Relaxed structures from a DFT study of these cases:
- an O vacancy with 2 N in place of 2 O beside it near the interface of amorphous SiO2 on amorphous InGaZnO4 (model 2)
- an O vacancy near the interface of amorphous SiO2 on amorphous InGaZnO4 (model 2)

They can include metastable forms and reference structures, such as a clean host or a free molecule. Learned potentials proposed many of the starting structures, and made any amorphous part.

A periodic cell (Ga20In20N2O147Si35Zn20, charge +2), relaxed in r2SCAN:
244
Lattice="11 0 0 0 11 0 0 0 26.7144" pbc="T T T"
Si 6.408 8.168 0.045
O 3.369 9.158 0.096
In 10.96 9.253 0.128
Zn 8.997 1.527 0.324
In 8.848 6.293 0.262
N 7.195 2.51 0.488
O 6.831 6.667 0.583
Zn 10.842 3.755 0.699
O 9.601 10.767 1.001
Ga 2.605 10.636 1.083
Zn 2.587 7.614 1.171
Zn 5.828 1.45 1.4
O 9.663 7.986 1.36
O 6.175 8.936 1.463
O 3.977 6.387 1.636
O 4.376 0.263 1.68
Zn 2.494 2.614 1.724
O 1.409 9.319 1.804
O 9.737 2.624 1.993
O 1.212 4.135 2.059
N 9.273 5.364 2.128
O 1.716 0.938 2.178
In 8.213 9.384 2.315
Zn 10.599 0.786 2.47
In 7.869 3.523 2.504
Zn 10.699 6.709 2.566
In 5.757 6.838 2.554
O 3.832 3.439 2.761
O 1.534 6.956 2.893
In 2.902 5.294 3.112
O 6.595 1.998 3.314
Ga 4.705 10.323 3.284
O 7.542 7.647 3.524
O 6.753 5.104 3.584
Ga 1.709 8.703 3.618
O 3.603 8.878 3.639
O 9.002 10.896 3.554
In 0.03 3.647 3.727
O 6.48 10.235 3.79
Ga 8.521 5.977 3.896
Zn 4.791 2.445 4.091
O 0.204 1.668 4.228
Zn 1.988 0.878 4.296
O 3.959 0.635 4.434
O 4.476 6.336 4.362
Ga 7.383 0.742 4.505
O 9.144 4.116 4.455
O 10.082 6.818 4.515
O 0.954 10.086 4.623
O 1.573 4.691 5.013
Zn 10.127 0.11 5.165
Zn 6.946 8.681 5.175
Ga 5.749 5.196 5.286
Ga 3.763 7.765 5.424
O 1.848 7.844 5.509
O 4.558 3.721 5.571
O 8.706 1.392 5.676
O 5.085 9.033 5.963
Ga 2.754 3.692 6.115
O 6.672 6.766 6.116
O 8.379 9.625 6.102
O 6.24 1.024 6.205
O 2.374 1.857 6.202
In 0.297 6.365 6.159
O 7.049 4.263 6.382
In 4.381 0.063 6.469
In 9.083 3.318 6.455
Ga 1.138 9.511 6.46
O 0.025 0.021 6.915
O 3.999 6.694 6.995
O 9.567 5.355 7.137
O 2.736 9.943 7.243
Zn 7.927 0.437 7.332
Zn 6.187 2.742 7.269
Ga 7.752 5.831 7.32
Ga 0.935 1.538 7.388
O 10.941 3.077 7.433
O 10.916 8.361 7.44
Zn 5.574 7.758 7.509
Ga 9.089 8.867 7.599
O 2.826 4.144 7.886
O 8.047 2.324 8.14
O 1.099 6.119 8.183
Ga 3.004 6 8.352
O 8.214 7.439 8.357
O 4.476 0.662 8.551
Zn 3.403 2.535 8.836
Zn 0.099 4.507 8.767
O 8.402 10.16 8.787
O 5.412 3.105 8.989
O 5.436 8.786 9.046
O 1.732 1.474 9.051
O 7.208 5.269 9.056
Ga 0.69 7.86 9.237
In 3.557 9.764 9.168
O 2.6 7.787 9.527
Ga 8.617 2.717 9.842
O 4.195 5.797 9.794
Ga 8.735 6.193 9.817
Ga 5.676 4.689 9.923
O 0.523 9.619 10.027
O 10 1.532 10.113
Zn 9.834 10.595 10.065
O 9.496 4.401 10.172
O 10.344 7.105 10.222
In 7.03 8.949 10.331
In 5.291 1.344 10.442
Ga 0.732 2.001 10.489
O 3.713 2.678 10.812
O 1.052 3.841 10.771
O 7.357 2.148 11.102
Ga 3.728 7.108 11.131
O 3.51 10.636 11.056
O 7.898 7.127 11.189
O 6.098 10.632 11.333
O 8.727 9.758 11.535
Ga 2.743 3.948 11.631
O 5.921 4.758 11.746
In 1.583 10.136 11.746
Zn 10.563 4.641 11.937
O 5.331 7.89 11.868
O 0.926 1.13 12.078
O 3.009 5.702 12.225
In 9.664 7.967 12.265
O 2.729 8.293 12.264
In 7.609 0.391 12.508
Zn 6.927 3.398 12.671
O 10.812 6.31 12.791
In 6.706 6.421 12.795
In 4.412 9.671 12.773
Zn 1.502 7.039 13.145
O 0.303 9.076 13.281
O 2.597 3.411 13.387
O 6.185 1.865 13.511
O 8.094 4.737 13.515
O 10.348 3.469 13.62
O 8.186 7.593 13.848
O 2.428 10.507 13.801
O 9 0.769 13.874
In 0.964 2.095 13.896
O 5.653 10.502 14.195
In 3.485 5.037 14.272
O 5.283 6.197 14.42
Si 1.124 9.856 14.487
Si 9.17 4.104 14.583
Si 5.63 1.016 14.792
O 0.161 0.069 15.022
O 2.166 6.476 15.017
Si 9.515 0.025 15.184
O 4.156 1.52 15.248
Si 8.163 8.133 15.378
O 8.919 9.547 15.351
O 8.293 3.063 15.467
O 4.01 8.204 15.63
O 1.658 2.494 15.73
O 9.834 5.055 15.732
Si 5.292 7.213 15.725
O 1.424 8.884 15.732
O 6.592 8.129 15.803
Si 2.496 7.72 16.023
O 6.6 1.199 16.094
Si 3.171 2.389 16.173
O 3.897 3.957 16.196
O 9.188 0.838 16.537
O 8.889 7.282 16.526
Si 7.983 1.914 16.559
O 5.088 6.202 16.975
Si 9.379 5.852 17.071
Si 4.637 4.737 17.476
O 2.466 7.382 17.586
O 3.157 1.883 17.695
O 8.195 5.123 17.906
O 5.894 3.907 17.985
O 7.976 2.495 18.074
O 10.563 6.102 18.139
O 0.696 0.786 18.419
Si 7.394 3.909 18.6
O 3.599 4.822 18.684
Si 2.009 1.713 18.815
Si 2.495 7.849 19.134
O 9.857 9.712 19.158
O 1.424 3.15 19.263
O 2.834 9.415 19.287
Si 10.783 0.019 19.529
Si 10.81 6.465 19.701
O 1.082 7.446 19.787
O 2.848 0.975 20.004
O 3.603 7.053 19.987
O 7.379 4.058 20.227
Si 3.729 5.464 20.173
O 9.79 1.018 20.367
O 9.618 7.341 20.388
O 0.047 5.066 20.508
Si 9.253 8.917 20.474
Si 2.46 10.473 20.464
Si 1.224 3.95 20.65
O 0.867 10.472 20.613
O 7.64 9.023 20.731
O 5.167 5.262 20.82
O 2.579 4.753 21.052
Si 6.382 4.453 21.456
Si 9.374 0.423 21.831
O 0.949 2.795 21.751
O 9.774 9.811 21.776
O 3.076 10.073 21.883
O 7.773 0.325 22.117
Si 7.194 9.786 22.108
O 5.829 3.132 22.194
O 5.605 9.789 22.214
O 6.984 5.423 22.634
Si 4.292 10.462 22.847
O 4.449 1.056 22.909
O 10.068 1.36 22.953
Si 0.418 2.243 23.156
Si 5.053 2.433 23.415
O 7.758 9.012 23.424
O 9.322 4.974 23.513
O 3.827 3.36 24.008
Si 7.85 5.418 23.982
O 1.387 1.332 24.094
O 0.313 3.539 24.108
O 0.695 6.124 24.19
O 4.016 9.942 24.346
Si 10.633 4.934 24.445
O 6.096 2.205 24.656
O 2.916 7.557 24.669
Si 8.487 8.506 24.74
O 8.17 6.841 24.783
O 10.014 8.811 25.043
O 7.238 4.504 25.195
Si 1.836 6.519 25.28
Si 3.86 8.696 25.343
Si 3.446 3.733 25.54
O 5.3 8.003 25.615
Si 1.245 1.458 25.713
O 2.603 5.102 25.683
Si 6.387 3.258 25.871
O 10.177 4.963 26.023
O 7.662 8.96 26.084
O 2.505 2.507 26.24
O 10.866 2.068 26.309
O 1.473 10.966 26.308
O 4.873 3.758 26.35
O 1.154 7.227 26.572

A periodic cell (Ga20In20N2O147Si35Zn20, charge +3, net moment 1 μB), relaxed in r2SCAN:
244
Lattice="11 0 0 0 11 0 0 0 26.7144" pbc="T T T"
Si 6.414 8.146 0.049
O 3.372 9.155 0.095
In 10.956 9.265 0.131
In 8.904 6.339 0.202
Zn 8.988 1.531 0.325
N 7.19 2.512 0.484
O 6.884 6.658 0.595
Zn 10.879 3.721 0.663
O 9.571 10.768 1.01
Ga 2.611 10.632 1.075
Zn 2.593 7.603 1.161
Zn 5.832 1.436 1.375
O 9.663 7.996 1.363
O 6.179 8.914 1.47
O 4.383 0.256 1.674
Zn 2.501 2.636 1.706
O 3.998 6.396 1.654
O 1.407 9.331 1.81
O 9.747 2.667 1.987
O 1.202 4.159 2.05
N 9.2 5.414 2.124
O 1.726 0.954 2.168
In 8.218 9.384 2.304
Zn 10.633 0.816 2.438
In 7.859 3.531 2.475
In 5.785 6.827 2.559
Zn 10.689 6.76 2.587
O 3.801 3.444 2.802
O 1.534 6.959 2.913
In 2.911 5.317 3.116
O 6.605 2 3.308
Ga 4.721 10.312 3.271
O 7.566 7.641 3.539
O 6.772 5.101 3.618
Ga 1.709 8.705 3.611
O 9.022 10.925 3.56
In 0.065 3.63 3.731
O 3.601 8.889 3.663
O 6.5 10.226 3.778
Ga 8.533 5.968 3.961
Zn 4.811 2.455 4.086
Zn 2.016 0.883 4.269
O 0.24 1.672 4.268
O 3.979 0.635 4.419
O 4.505 6.343 4.382
Ga 7.387 0.74 4.487
O 9.181 4.115 4.452
O 10.087 6.82 4.553
O 0.94 10.081 4.629
O 1.595 4.692 5.029
Zn 10.171 0.119 5.137
Zn 6.965 8.678 5.181
Ga 5.774 5.206 5.31
Ga 3.776 7.777 5.421
O 1.855 7.851 5.527
O 4.603 3.71 5.602
O 8.736 1.348 5.681
O 5.102 9.039 5.971
Ga 2.786 3.686 6.111
O 8.382 9.612 6.139
O 6.271 1.028 6.178
O 2.429 1.845 6.221
In 0.326 6.355 6.163
O 6.712 6.773 6.167
In 9.114 3.307 6.442
O 7.097 4.272 6.392
In 4.389 0.08 6.45
Ga 1.156 9.499 6.467
O 0.029 0.01 6.903
O 4.002 6.698 6.995
Zn 6.192 2.753 7.244
O 9.615 5.323 7.161
O 2.747 9.962 7.244
Zn 7.919 0.4 7.327
Ga 0.968 1.515 7.374
O 10.957 3.04 7.439
Ga 7.805 5.827 7.351
Zn 5.574 7.755 7.509
O 10.952 8.371 7.497
Ga 9.124 8.872 7.619
O 2.818 4.147 7.882
O 8.051 2.3 8.114
O 1.109 6.133 8.224
Ga 3.013 5.991 8.345
O 8.356 7.404 8.42
O 4.52 0.659 8.53
Zn 0.121 4.489 8.736
Zn 3.403 2.534 8.818
O 8.396 10.144 8.816
O 1.75 1.427 9.046
O 5.433 3.111 8.972
O 7.21 5.296 9.078
O 5.451 8.757 9.06
In 3.595 9.782 9.154
Ga 0.731 7.859 9.266
O 2.626 7.821 9.536
Ga 8.605 2.7 9.818
O 4.192 5.797 9.794
Ga 5.673 4.686 9.914
Ga 8.738 6.167 9.88
O 10.005 1.546 10.108
O 0.467 9.582 10.097
Zn 9.82 10.623 10.083
O 9.484 4.388 10.178
In 7.038 8.974 10.335
In 5.296 1.369 10.421
O 10.419 7.057 10.357
Ga 0.75 1.988 10.462
O 1.054 3.831 10.743
O 3.722 2.71 10.794
O 3.518 10.67 11.039
O 7.351 2.159 11.093
Ga 3.759 7.126 11.115
O 7.937 7.162 11.223
O 6.089 10.651 11.326
Ga 2.746 3.977 11.608
O 8.704 9.811 11.57
O 5.926 4.782 11.736
In 1.608 10.154 11.741
Zn 10.53 4.499 11.914
O 5.363 7.902 11.867
O 0.911 1.131 12.066
O 2.998 5.735 12.216
O 2.774 8.333 12.244
In 9.62 8.076 12.323
In 7.568 0.425 12.538
O 10.876 6.324 12.507
Zn 6.921 3.416 12.653
In 4.444 9.701 12.746
In 6.71 6.426 12.803
Zn 1.553 7.091 13.117
O 0.336 8.986 13.317
O 2.578 3.437 13.362
O 6.168 1.908 13.516
O 8.119 4.734 13.485
O 10.38 3.509 13.635
O 2.404 10.521 13.789
O 8.994 0.811 13.867
In 0.99 2.081 13.886
O 8.243 7.534 13.886
O 5.674 10.537 14.176
In 3.47 5.042 14.274
O 5.277 6.19 14.41
Si 1.124 9.853 14.5
Si 9.17 4.119 14.589
Si 5.623 1.048 14.795
O 0.141 0.062 14.99
O 2.129 6.509 14.976
Si 9.498 0.044 15.17
O 4.141 1.528 15.24
O 8.897 9.561 15.294
Si 8.168 8.137 15.398
O 8.317 3.074 15.476
O 4.004 8.191 15.616
O 1.653 2.503 15.72
O 9.809 5.124 15.702
Si 5.288 7.205 15.718
O 6.586 8.129 15.766
O 1.438 8.915 15.763
Si 2.489 7.726 16.024
O 6.595 1.231 16.091
Si 3.163 2.397 16.178
O 3.885 3.967 16.19
O 9.177 0.832 16.533
Si 7.986 1.925 16.567
O 8.888 7.33 16.576
O 5.095 6.2 16.968
Si 9.369 5.877 17.081
Si 4.637 4.737 17.477
O 2.467 7.359 17.577
O 3.155 1.885 17.692
O 8.181 5.13 17.887
O 5.895 3.9 17.971
O 7.986 2.505 18.078
O 10.563 6.088 18.139
O 0.701 0.78 18.413
Si 7.391 3.915 18.599
O 3.599 4.82 18.681
Si 2.011 1.706 18.82
Si 2.496 7.84 19.129
O 9.864 9.706 19.15
O 1.428 3.144 19.263
O 2.833 9.406 19.275
Si 10.789 0.012 19.526
Si 10.811 6.456 19.704
O 1.083 7.436 19.778
O 2.857 0.964 19.999
O 3.606 7.049 19.981
O 7.378 4.061 20.222
Si 3.728 5.46 20.173
O 9.798 1.014 20.36
O 9.618 7.335 20.382
O 0.047 5.058 20.509
Si 9.255 8.913 20.467
Si 2.466 10.462 20.459
Si 1.226 3.944 20.65
O 0.873 10.465 20.609
O 7.644 9.02 20.719
O 5.168 5.258 20.813
O 2.579 4.751 21.051
Si 6.378 4.447 21.453
Si 9.377 0.419 21.822
O 0.955 2.788 21.75
O 9.776 9.807 21.769
O 3.078 10.06 21.88
O 7.775 0.327 22.103
Si 7.196 9.788 22.092
O 5.823 3.126 22.189
O 5.607 9.789 22.195
O 6.984 5.418 22.628
Si 4.296 10.45 22.842
O 4.444 1.045 22.915
O 10.073 1.351 22.949
Si 0.422 2.231 23.151
Si 5.049 2.425 23.41
O 7.758 9.02 23.413
O 9.32 4.957 23.515
O 3.822 3.353 24.005
Si 7.847 5.41 23.974
O 1.393 1.318 24.088
O 0.318 3.524 24.112
O 0.69 6.117 24.191
O 4.041 9.917 24.342
Si 10.637 4.919 24.437
O 6.092 2.203 24.653
O 2.911 7.55 24.675
Si 8.478 8.509 24.729
O 8.172 6.84 24.766
O 10.005 8.79 25.058
O 7.233 4.505 25.192
Si 1.829 6.513 25.283
Si 3.866 8.68 25.345
Si 3.442 3.73 25.534
O 5.292 7.961 25.638
Si 1.246 1.443 25.703
O 2.595 5.094 25.689
Si 6.381 3.26 25.863
O 10.185 4.947 26.022
O 7.649 8.955 26.075
O 2.498 2.501 26.242
O 10.862 2.041 26.302
O 1.469 10.955 26.308
O 4.867 3.751 26.352
O 1.146 7.219 26.579

A periodic cell (Ga20In20N2O147Si35Zn20, charge +4), relaxed in r2SCAN:
244
Lattice="11 0 0 0 11 0 0 0 26.7144" pbc="T T T"
Si 6.422 8.173 0.051
O 3.378 9.149 0.109
In 10.983 9.25 0.112
In 8.849 6.291 0.207
Zn 9.009 1.546 0.301
N 7.202 2.513 0.493
O 6.847 6.671 0.599
Zn 10.897 3.766 0.659
O 9.621 10.781 1.018
Ga 2.62 10.638 1.082
Zn 2.595 7.622 1.167
Zn 5.829 1.436 1.369
O 9.669 7.968 1.362
O 6.187 8.935 1.479
O 3.98 6.393 1.638
O 4.382 0.262 1.686
Zn 2.513 2.619 1.693
O 1.412 9.329 1.81
O 9.738 2.703 1.985
O 1.231 4.144 2.054
N 9.31 5.41 2.118
O 1.731 0.946 2.193
In 8.219 9.378 2.316
Zn 10.602 0.806 2.448
In 7.83 3.506 2.5
In 5.77 6.843 2.55
Zn 10.726 6.715 2.557
O 3.83 3.43 2.773
O 1.554 6.972 2.878
In 2.91 5.289 3.107
O 6.59 1.978 3.322
Ga 4.715 10.317 3.285
O 7.561 7.641 3.539
O 6.764 5.101 3.569
Ga 1.716 8.72 3.621
O 3.61 8.876 3.644
O 8.998 10.905 3.559
In 0.039 3.665 3.713
O 6.486 10.217 3.809
Ga 8.529 5.976 3.904
Zn 4.79 2.431 4.093
O 0.182 1.668 4.188
Zn 1.993 0.896 4.293
O 3.965 0.623 4.445
O 9.139 4.118 4.426
O 4.488 6.329 4.356
Ga 7.385 0.731 4.509
O 10.113 6.805 4.492
O 0.951 10.099 4.632
O 1.577 4.702 5.005
Zn 10.143 0.1 5.152
Zn 6.952 8.675 5.186
Ga 5.755 5.192 5.281
Ga 3.767 7.757 5.415
O 1.851 7.853 5.503
O 4.571 3.709 5.582
O 8.726 1.38 5.69
O 5.092 9.019 5.966
Ga 2.759 3.7 6.105
O 6.678 6.765 6.118
O 8.388 9.622 6.117
O 6.263 1.017 6.203
O 2.342 1.874 6.161
In 0.31 6.368 6.163
In 9.088 3.331 6.445
O 7.062 4.263 6.371
In 4.408 0.04 6.47
Ga 1.147 9.516 6.469
O 0.026 0.026 6.911
O 3.996 6.681 6.986
O 9.571 5.364 7.096
Zn 6.185 2.743 7.247
O 2.745 9.954 7.247
Zn 7.963 0.429 7.337
Ga 7.765 5.837 7.32
Ga 0.931 1.548 7.376
O 10.928 3.079 7.44
O 10.93 8.361 7.447
Zn 5.565 7.743 7.513
Ga 9.103 8.863 7.617
O 2.816 4.137 7.883
O 8.021 2.318 8.135
O 1.101 6.114 8.19
Ga 3.005 6.002 8.355
O 8.242 7.426 8.371
O 4.489 0.671 8.552
Zn 3.424 2.534 8.826
Zn 0.135 4.489 8.789
O 8.407 10.16 8.792
O 1.756 1.493 9.03
O 5.39 3.121 8.961
O 7.216 5.256 9.047
O 5.443 8.792 9.034
Ga 0.701 7.861 9.246
In 3.562 9.761 9.172
O 2.606 7.786 9.522
Ga 8.615 2.706 9.84
O 4.197 5.795 9.792
Ga 8.736 6.175 9.835
Ga 5.684 4.699 9.924
O 0.514 9.617 10.034
O 10.014 1.529 10.07
Zn 9.82 10.596 10.088
O 9.5 4.39 10.17
O 10.351 7.101 10.235
In 7.008 8.928 10.361
In 5.313 1.335 10.45
Ga 0.741 1.993 10.476
O 3.737 2.692 10.795
O 1.062 3.835 10.752
O 7.348 2.136 11.088
Ga 3.744 7.1 11.138
O 3.509 10.631 11.058
O 7.906 7.116 11.199
O 6.089 10.62 11.338
O 8.713 9.757 11.543
Ga 2.749 3.958 11.625
O 5.934 4.754 11.738
In 1.583 10.131 11.749
Zn 10.552 4.592 11.943
O 5.346 7.893 11.863
O 0.926 1.125 12.062
O 3.014 5.702 12.232
In 9.651 7.987 12.284
O 2.743 8.29 12.256
In 7.569 0.365 12.56
Zn 6.945 3.394 12.667
O 10.86 6.315 12.684
In 6.716 6.407 12.814
In 4.412 9.668 12.796
Zn 1.519 7.056 13.164
O 0.327 9.04 13.29
O 2.615 3.393 13.37
O 6.171 1.883 13.506
O 8.124 4.729 13.486
O 10.375 3.482 13.624
O 9.018 0.785 13.849
O 2.434 10.5 13.79
In 0.97 2.076 13.891
O 8.218 7.565 13.855
O 5.694 10.521 14.174
In 3.484 5.024 14.293
O 5.283 6.191 14.411
Si 1.135 9.852 14.494
Si 9.182 4.11 14.587
Si 5.635 1.032 14.799
O 0.17 0.076 14.994
O 2.162 6.487 15.006
Si 9.518 0.036 15.168
O 4.152 1.507 15.248
O 8.921 9.556 15.304
Si 8.176 8.136 15.381
O 8.311 3.066 15.46
O 4.016 8.201 15.607
O 1.678 2.535 15.705
O 9.832 5.09 15.713
Si 5.299 7.21 15.719
O 1.435 8.893 15.742
O 6.598 8.13 15.772
Si 2.506 7.725 16.031
O 6.609 1.219 16.089
Si 3.185 2.393 16.18
O 3.915 3.953 16.197
O 9.195 0.839 16.522
O 8.904 7.308 16.539
Si 7.997 1.924 16.564
O 5.096 6.203 16.966
Si 9.386 5.868 17.075
Si 4.652 4.741 17.485
O 2.485 7.383 17.587
O 3.136 1.872 17.688
O 8.196 5.132 17.889
O 5.907 3.906 17.985
O 7.998 2.507 18.073
O 10.572 6.099 18.138
O 0.686 0.788 18.419
Si 7.407 3.918 18.602
O 3.605 4.825 18.682
Si 1.997 1.713 18.823
Si 2.501 7.851 19.141
O 9.852 9.715 19.159
O 1.421 3.154 19.263
O 2.833 9.418 19.295
Si 10.773 0.023 19.531
Si 10.814 6.466 19.703
O 1.084 7.449 19.783
O 2.842 0.977 20.006
O 3.608 7.053 19.992
O 7.394 4.069 20.227
Si 3.733 5.464 20.176
O 9.784 1.022 20.371
O 9.617 7.341 20.384
O 0.049 5.07 20.513
Si 9.25 8.915 20.472
Si 2.458 10.473 20.471
O 0.862 10.484 20.619
Si 1.226 3.955 20.65
O 7.64 9.022 20.741
O 5.173 5.258 20.817
O 2.583 4.753 21.053
Si 6.389 4.455 21.452
Si 9.371 0.426 21.833
O 0.952 2.8 21.755
O 9.776 9.812 21.777
O 3.068 10.083 21.896
O 7.772 0.326 22.126
Si 7.189 9.79 22.11
O 5.844 3.133 22.195
O 5.601 9.787 22.226
O 6.983 5.426 22.64
O 4.456 1.059 22.925
Si 4.29 10.466 22.854
O 10.074 1.353 22.96
Si 0.422 2.238 23.152
Si 5.066 2.438 23.413
O 7.757 9.024 23.434
O 9.33 4.983 23.512
O 3.841 3.367 24.015
Si 7.856 5.423 23.975
O 1.396 1.329 24.096
O 0.312 3.525 24.124
O 0.709 6.121 24.19
Si 10.646 4.931 24.431
O 4.018 9.948 24.36
O 6.11 2.219 24.66
O 2.93 7.552 24.682
Si 8.492 8.518 24.739
O 8.179 6.849 24.787
O 10.022 8.813 25.051
O 7.262 4.521 25.215
Si 1.845 6.516 25.281
Si 3.872 8.696 25.343
Si 3.46 3.74 25.541
O 5.312 8.007 25.628
Si 1.261 1.455 25.707
O 2.605 5.1 25.705
Si 6.395 3.273 25.867
O 10.194 4.966 26.018
O 7.683 8.96 26.104
O 10.884 2.057 26.333
O 2.517 2.507 26.251
O 1.486 10.966 26.318
O 4.883 3.764 26.364
O 1.16 7.231 26.577

A periodic cell (Ga20In20N2O147Si35Zn20, charge +4, net moment 2 μB), relaxed in r2SCAN:
244
Lattice="11 0 0 0 11 0 0 0 26.7144" pbc="T T T"
Si 6.368 8.257 0.048
O 3.264 9.16 0.061
In 8.983 6.649 0.152
In 10.93 9.286 0.155
N 7.029 2.346 0.321
Zn 8.982 1.685 0.392
Zn 0.151 3.982 0.654
O 6.982 6.875 0.677
Zn 5.799 1.035 0.885
O 9.602 10.877 0.944
Ga 2.562 10.62 1.066
Zn 2.529 7.594 1.155
O 6.118 9.163 1.393
O 9.688 8.125 1.528
O 4.308 0.299 1.612
O 3.974 6.429 1.662
Zn 2.685 2.619 1.793
O 9.547 3.273 1.807
O 1.376 9.353 1.845
N 8.625 4.221 1.964
O 9.168 5.454 2.043
In 6.405 3.737 2.087
O 1.796 0.978 2.169
O 1.349 4.105 2.197
In 8.178 9.633 2.273
Zn 10.764 0.646 2.466
O 4.189 3.562 2.6
In 5.526 7.294 2.673
Zn 10.669 7.037 2.779
O 1.545 7 2.966
In 2.944 5.347 3.179
Ga 4.734 10.481 3.262
O 6.488 2.142 3.387
O 7.433 7.973 3.445
O 9.005 0.106 3.499
O 6.637 5.313 3.499
O 3.804 8.9 3.482
Ga 1.904 8.733 3.643
O 6.498 10.458 3.765
In 0.081 3.737 3.94
O 0.205 1.7 4.129
Zn 4.743 2.419 4.212
Ga 8.109 6.396 4.157
Zn 1.962 0.907 4.369
O 4.432 6.427 4.438
O 3.921 0.654 4.472
Ga 7.439 0.995 4.473
O 9.923 6.53 4.476
O 1.067 10.084 4.605
O 1.685 4.789 5.085
Zn 10.071 0.206 5.192
Zn 6.968 9.005 5.174
Ga 5.727 5.227 5.279
O 4.491 3.814 5.524
O 1.968 7.863 5.56
O 8.748 1.641 5.657
O 6.997 6.709 5.683
Ga 3.85 7.759 5.656
O 5.176 9.069 6.035
O 8.506 9.812 6.02
O 6.279 1.091 6.224
O 2.422 1.909 6.246
Ga 2.767 3.748 6.237
In 0.295 6.399 6.195
O 7.062 4.292 6.35
In 4.427 0.125 6.543
Ga 1.16 9.549 6.458
In 9.201 3.373 6.689
O 0.079 0.062 6.88
O 9.556 5.42 7.033
O 4.359 6.685 7.109
O 2.781 9.947 7.242
Zn 7.986 0.519 7.349
Zn 6.299 2.778 7.345
Ga 7.769 5.908 7.259
O 10.875 8.359 7.333
Ga 1.003 1.516 7.45
O 0.122 3.14 7.482
Ga 9.048 8.931 7.557
Zn 5.843 7.968 7.654
O 2.854 4.221 8.017
O 7.794 7.654 8.004
O 1.216 6.175 8.12
O 8.144 2.355 8.229
Ga 3.158 6.184 8.425
O 4.513 0.673 8.6
Zn 0.864 4.355 8.808
O 8.44 10.206 8.758
Zn 3.49 2.531 8.903
O 5.482 3.131 9.02
O 7.301 5.315 9
O 1.791 1.462 9.1
Ga 0.669 7.826 9.202
O 5.358 8.825 9.233
In 3.509 9.811 9.232
O 2.599 7.79 9.485
O 4.325 5.869 9.85
Ga 5.77 4.7 9.934
O 10.142 7.149 9.926
Ga 8.648 2.606 9.991
Ga 8.761 5.948 9.996
O 10.06 1.448 10.118
O 0.51 9.546 10.053
Zn 9.802 10.52 10.116
In 5.323 1.326 10.523
O 9.348 4.258 10.523
In 6.941 8.866 10.531
Ga 0.766 1.934 10.55
O 1.103 3.807 10.745
O 3.768 2.669 10.866
O 3.471 10.659 11.112
O 7.354 2.013 11.182
O 7.912 7.038 11.236
Ga 3.852 7.077 11.241
O 6.038 10.595 11.451
O 8.678 9.7 11.581
Ga 2.782 3.904 11.691
O 6.042 4.723 11.74
In 1.57 10.09 11.781
O 5.416 7.875 12.005
O 0.938 1.095 12.144
Zn 10.549 4.537 12.07
O 3.092 5.653 12.263
In 9.663 7.943 12.286
O 2.781 8.262 12.252
O 10.895 6.323 12.569
In 7.535 0.297 12.668
Zn 6.978 3.339 12.709
In 6.771 6.337 12.9
In 4.393 9.681 12.851
Zn 1.546 6.996 13.136
O 0.328 9.038 13.297
O 2.548 3.392 13.431
O 6.175 1.876 13.607
O 8.122 4.668 13.597
O 10.381 3.416 13.716
O 2.453 10.45 13.839
O 9.008 0.706 13.928
O 8.265 7.514 13.902
In 0.986 2.03 13.988
O 5.703 10.495 14.235
In 3.49 4.982 14.332
O 5.299 6.13 14.455
Si 1.14 9.809 14.52
Si 9.189 4.039 14.674
Si 5.64 0.999 14.875
O 0.186 0.031 15.048
O 2.156 6.439 15.005
Si 9.539 10.965 15.236
O 4.155 1.454 15.334
Si 8.19 8.076 15.427
O 8.974 9.474 15.388
O 8.332 2.991 15.551
O 4.014 8.152 15.618
Si 5.308 7.175 15.74
O 1.685 2.453 15.812
O 9.848 5.026 15.785
O 6.6 8.106 15.772
O 1.422 8.835 15.759
Si 2.5 7.671 16.024
O 6.617 1.14 16.167
O 3.934 3.924 16.213
Si 3.197 2.362 16.252
O 9.213 0.757 16.598
Si 8.008 1.834 16.629
O 8.845 7.221 16.609
O 5.124 6.18 17.004
Si 9.387 5.802 17.134
Si 4.665 4.715 17.498
O 2.476 7.321 17.58
O 3.215 1.932 17.794
O 5.909 3.868 18.009
O 8.239 5.037 17.98
O 7.983 2.407 18.139
O 10.593 6.074 18.167
O 0.767 0.786 18.402
Si 7.405 3.827 18.633
O 3.583 4.815 18.669
Si 2.048 1.716 18.885
Si 2.5 7.848 19.107
O 9.852 9.739 19.093
O 2.853 9.415 19.218
O 1.424 3.121 19.381
Si 10.82 0.014 19.474
Si 10.827 6.486 19.714
O 1.085 7.484 19.778
O 3.601 7.069 19.979
O 2.862 0.944 20.073
Si 3.737 5.483 20.142
O 9.866 1.06 20.305
O 7.367 3.921 20.263
O 9.613 7.366 20.358
Si 9.242 8.939 20.401
Si 2.466 10.418 20.437
O 0.08 5.114 20.564
O 0.872 10.416 20.567
Si 1.247 3.995 20.721
O 5.216 5.301 20.701
O 7.625 9.049 20.666
O 2.628 4.777 21.077
Si 6.282 4.345 21.384
Si 9.378 0.455 21.731
O 9.758 9.846 21.698
O 3.071 9.924 21.843
O 0.957 2.93 21.91
O 7.766 0.401 21.969
O 5.527 3.061 22.008
Si 7.208 9.862 22.015
O 5.63 9.858 22.221
O 6.854 5.21 22.64
Si 4.245 10.401 22.816
O 4.205 1.004 22.917
O 10.047 1.325 22.918
Si 0.301 2.297 23.211
Si 4.841 2.404 23.29
O 7.874 9.157 23.342
O 9.239 5.325 23.561
O 3.689 3.362 23.988
Si 7.689 5.441 23.962
O 1.284 1.457 24.203
O 10.897 3.505 24.198
O 0.72 6.044 24.174
O 4.037 9.855 24.325
O 5.972 2.191 24.465
Si 10.514 5.018 24.468
O 7.645 6.909 24.684
O 2.878 7.503 24.672
Si 8.242 8.457 24.695
O 7.263 4.412 25.17
Si 1.8 6.484 25.291
Si 3.814 8.646 25.342
O 9.726 8.265 25.364
Si 3.4 3.72 25.533
Si 6.329 3.182 25.685
O 5.188 7.897 25.745
Si 1.202 1.509 25.813
O 2.527 5.061 25.778
O 7.444 9.163 25.94
O 10.141 5.102 26.085
O 2.534 2.485 26.305
O 4.874 3.765 26.269
O 1.363 10.972 26.325
O 10.919 2.187 26.55
O 1.097 7.216 26.573
